Relaxed point defects in Sr2GeO4 (Pna21)

Each is one defect in a periodic cell, named by the atoms that it adds and removes. Nearby atoms may have rearranged, and its site needn't be the most stable one. Unless it was free, the lattice is the bulk crystal's, which may come from another functional.

One interstitial Ca atom (CaGe16O64Sr32), relaxed in r2SCAN with the lattice free:
113
Lattice="-0.0339 5.8471 -9.9251 -0.123 -0.0098 -19.8563 -14.6186 11.633 -10.0096" pbc="T T T"
O -11.199 14.568 -36.24
O -12.83 13.557 -33.711
Sr -10.49 13.134 -33.561
Sr -12.841 15.837 -32.144
O -7.901 11.975 -31.883
O -11.109 11.599 -31.496
O -10.92 14.32 -31.17
Ge -12.158 12.975 -30.842
Ca -9.524 12.691 -30.238
Ge -3.775 7.495 -29.845
O -6.792 9.649 -29.816
O -13.886 15.905 -29.693
O -2.279 6.663 -29.487
Sr -14.615 13.024 -29.517
O -11.77 12.785 -29.005
O -9.247 10.866 -28.914
Sr -11.679 10.235 -28.545
Ge -7.647 10.276 -28.416
O -4.522 7.945 -28.293
O -14.484 14.448 -27.321
O -0.228 5.637 -27.236
O -7.691 9.049 -27.152
Sr -2.117 7.416 -26.938
Sr -13.024 12.885 -26.189
O -3.842 5.855 -26.087
Sr -5.809 7.451 -26.131
O -10.851 11.534 -26.112
Ge -11.362 10.088 -25.239
Sr -0.749 4.369 -24.893
Ge -3.98 4.548 -24.921
Sr -7.931 10.051 -24.871
O -5.527 9.78 -24.722
O -12.958 10.551 -24.687
O -8.054 7.306 -24.642
O -10.274 9.933 -23.838
O -12.83 13.533 -23.769
Sr -10.539 12.75 -23.615
O -5.522 6.796 -23.497
O -3.095 4.93 -23.43
Sr -3.138 7.484 -23.391
Ge -14.465 13.107 -23.316
Ge -7.145 7.281 -23.118
O -0.603 2.993 -22.568
O -7.327 8.846 -22.372
Sr -12.878 15.829 -22.265
Sr -5.558 4.474 -22.066
O -14.52 11.844 -22.107
O -11.008 11.744 -21.334
Sr -1.866 4.634 -21.182
O -3.73 8.71 -21.176
Sr -9.048 10.159 -21.227
O -3.72 2.903 -21.142
O -4.309 6.012 -20.524
O -11.848 14.376 -20.529
Ge -10.896 12.954 -20.053
Ge -3.423 7.46 -19.972
Sr -6.4 7.604 -19.891
O -14.092 16.339 -19.942
Sr -13.974 12.819 -19.808
O -1.817 6.868 -19.696
O -6.481 10.053 -19.616
O -8.597 8.433 -19.195
O -1.96 3.816 -18.794
O -9.199 10.934 -18.827
Sr -11.361 9.696 -18.718
O -11.705 12.323 -18.605
Sr -4.35 4.591 -18.452
O -4.294 7.9 -18.478
Ge -0.336 4.222 -18.259
Ge -7.725 10.072 -18.321
O -6.756 5.873 -17.895
O -14.166 14.471 -17.73
O -0.161 5.678 -17.33
Sr -9.299 12.936 -17.27
Sr -9.105 7.188 -17.087
O -7.43 9.011 -16.913
O -11.04 8.773 -16.419
O -3.699 5.781 -16.271
Sr -12.886 12.803 -16.339
Sr -5.529 7.548 -16.214
O -10.28 11.459 -15.592
O -2.885 3.166 -15.447
Ge -11.178 9.998 -15.153
Ge -3.874 4.561 -15.02
Sr -7.867 10.377 -14.986
Sr -0.673 4.576 -14.859
O -12.816 10.555 -14.871
O -8.072 6.773 -14.819
O -0.795 1.007 -14.722
O -5.508 9.869 -14.69
O -5.405 6.933 -13.778
O -10.34 9.399 -13.708
O -3.118 5.077 -13.495
Ge -14.375 13.202 -13.466
Ge -7.088 7.223 -13.397
Sr -3.031 7.587 -13.445
O -7.452 8.853 -12.893
O -0.607 2.96 -12.714
O -0.203 5.935 -12.559
Sr -5.406 4.636 -12.208
O -7.542 6.082 -12.134
Sr -9.177 9.718 -11.474
Sr -1.802 4.573 -11.27
O -4.622 6.166 -10.566
Sr -6.89 7.056 -9.825
O -9.287 7.818 -9.829
O -1.963 3.83 -8.774
Sr -4.263 4.664 -8.493
Ge -0.304 4.254 -8.442
O -7.003 5.792 -7.529
Sr -1.892 1.617 -7.234
O -3.019 3.124 -5.674
O -0.624 1.408 -5.006
